Relaxed structures: R-3m NaRhO2(0001) on P-3m1 MgCl2(0001)

4 cells of NaRhO2(0001) on 3 of MgCl2(0001), with [11-20] along [1-100]; the film is strained by +0.6% and +0.6% in the plane and −0.6% along its normal. The learned potential PET-MAD placed the film on the substrate, for up to three pairs of terminations. DFT then relaxed up to 6 Å on each side of the interface, with the rest of the substrate held and the rest of the film rigid, and the same atoms of each slab alone.

The interface (24 Cl, 12 Mg, 16 Na, 32 O and 16 Rh atoms), relaxed in r2SCAN+rVV10:
100
Lattice="0 6.261 0 -5.4222 -3.1305 0 0 0 56" pbc="T T F"
Cl -1.811 1.04 6.955
Cl -3.618 4.17 6.955
Cl -0.004 4.17 6.955
Mg -3.621 -0.005 8.333
Mg -1.814 3.126 8.333
Mg -0.006 6.256 8.333
Cl -3.62 2.082 9.698
Cl -0.005 2.082 9.698
Cl -1.812 5.213 9.698
Cl -3.615 -2.087 12.791
Cl -1.807 1.044 12.791
Cl 0 4.174 12.791
Mg -3.615 0 14.157
Mg 0 0 14.157
Mg -1.807 3.131 14.157
Cl -1.807 -1.043 15.524
Cl -3.615 2.087 15.524
Cl 0 2.087 15.524
Cl -3.615 -2.087 18.636
Cl -1.807 1.044 18.636
Cl 0 4.174 18.636
Mg -3.615 0 20.002
Mg 0 0 20.002
Mg -1.807 3.131 20.002
Cl -1.807 -1.043 21.368
Cl -3.615 2.087 21.368
Cl 0 2.087 21.368
Cl -3.614 -2.063 24.384
Cl -1.808 1.033 24.378
Cl -0.002 4.16 24.377
Mg -5.403 3.112 25.709
Mg -1.832 3.12 25.719
Mg -3.61 0.029 25.767
Cl -3.619 2.099 27.146
Cl -0.013 2.088 27.122
Cl -1.792 5.22 27.14
Na -0.78 0.556 29.487
Na -0.772 3.687 29.485
O -5.286 -1.009 30.723
O -2.573 0.557 30.746
O -5.285 2.122 30.717
O -2.571 3.686 30.745
Rh -4.369 0.556 31.723
Rh -1.679 2.122 31.747
Rh -4.368 3.687 31.723
Rh -1.679 5.252 31.745
O -3.484 -1.009 32.744
O -3.484 2.122 32.744
O -0.757 0.556 32.751
O -0.757 3.687 32.752
Na -5.284 -1.01 34.248
Na -2.571 0.556 34.25
Na -5.284 2.121 34.248
Na -2.57 3.687 34.25
O -4.379 0.556 35.754
O -1.668 2.121 35.754
O -4.379 3.686 35.754
O -1.668 5.252 35.754
Rh -3.476 -1.009 36.77
Rh -0.765 0.556 36.77
Rh -3.476 2.122 36.77
Rh -0.765 3.687 36.77
O -5.283 -1.009 37.787
O -2.572 0.557 37.787
O -5.283 2.122 37.787
O -2.572 3.687 37.787
Na -4.379 0.556 39.282
Na -1.668 2.122 39.282
Na -4.379 3.687 39.282
Na -1.668 5.252 39.282
O -3.475 -1.009 40.777
O -0.764 0.556 40.777
O -3.475 2.121 40.777
O -0.764 3.687 40.777
Rh -5.283 -1.009 41.793
Rh -2.572 0.556 41.793
Rh -5.283 2.122 41.793
Rh -2.572 3.687 41.793
O -4.379 0.556 42.81
O -1.668 2.122 42.81
O -4.379 3.687 42.81
O -1.668 5.252 42.81
Na -3.474 -1.009 44.295
Na -0.762 0.555 44.291
Na -3.474 2.121 44.295
Na -0.762 3.685 44.291
O -5.302 -1.008 45.764
O -2.557 0.557 45.776
O -5.302 2.122 45.764
O -2.557 3.687 45.776
Rh -4.372 0.557 46.77
Rh -1.68 2.123 46.819
Rh -4.372 3.688 46.77
Rh -1.68 5.253 46.819
O -3.489 -1.009 47.782
O -0.751 0.556 47.835
O -3.489 2.122 47.782
O -0.751 3.686 47.835
Na -5.248 -1.01 49.107
Na -5.248 2.12 49.107

The strained slab of R-3m NaRhO2(0001) alone (16 Na, 32 O and 16 Rh atoms), relaxed in r2SCAN+rVV10:
64
Lattice="0 6.261 0 -5.4222 -3.1305 0 0 0 33.6" pbc="T T F"
Na -0.779 0.559 6.972
Na -0.779 3.689 6.972
O -5.293 -1.007 8.231
O -5.293 2.124 8.231
O -2.567 0.558 8.265
O -2.567 3.689 8.265
Rh -4.37 0.558 9.236
Rh -4.37 3.689 9.236
Rh -1.679 2.124 9.265
Rh -1.679 5.254 9.265
O -3.487 -1.007 10.261
O -0.755 0.558 10.271
O -3.487 2.124 10.261
O -0.755 3.689 10.271
Na -5.285 -1.008 11.768
Na -2.571 0.558 11.769
Na -5.285 2.123 11.768
Na -2.571 3.688 11.769
O -4.379 0.558 13.273
O -1.668 2.123 13.273
O -4.379 3.689 13.273
O -1.668 5.254 13.273
Rh -3.476 -1.007 14.288
Rh -0.765 0.559 14.288
Rh -3.476 2.124 14.288
Rh -0.765 3.689 14.288
O -5.283 -1.007 15.305
O -2.572 0.559 15.305
O -5.283 2.124 15.305
O -2.572 3.689 15.305
Na -4.379 0.559 16.8
Na -1.668 2.124 16.8
Na -4.379 3.689 16.8
Na -1.668 5.254 16.8
O -3.475 -1.007 18.296
O -0.764 0.558 18.296
O -3.475 2.123 18.296
O -0.764 3.689 18.296
Rh -5.283 -1.007 19.311
Rh -2.572 0.559 19.311
Rh -5.283 2.124 19.311
Rh -2.572 3.689 19.311
O -4.379 0.559 20.328
O -1.668 2.124 20.328
O -4.379 3.689 20.328
O -1.668 5.255 20.328
Na -3.474 -1.007 21.813
Na -0.762 0.557 21.809
Na -3.474 2.124 21.813
Na -0.762 3.688 21.809
O -5.302 -1.006 23.282
O -2.557 0.559 23.294
O -5.302 2.125 23.282
O -2.557 3.689 23.294
Rh -4.372 0.56 24.288
Rh -1.68 2.125 24.337
Rh -4.372 3.69 24.288
Rh -1.68 5.255 24.337
O -3.489 -1.006 25.3
O -3.489 2.124 25.3
O -0.751 0.558 25.353
O -0.751 3.689 25.353
Na -5.248 -1.008 26.625
Na -5.248 2.123 26.625
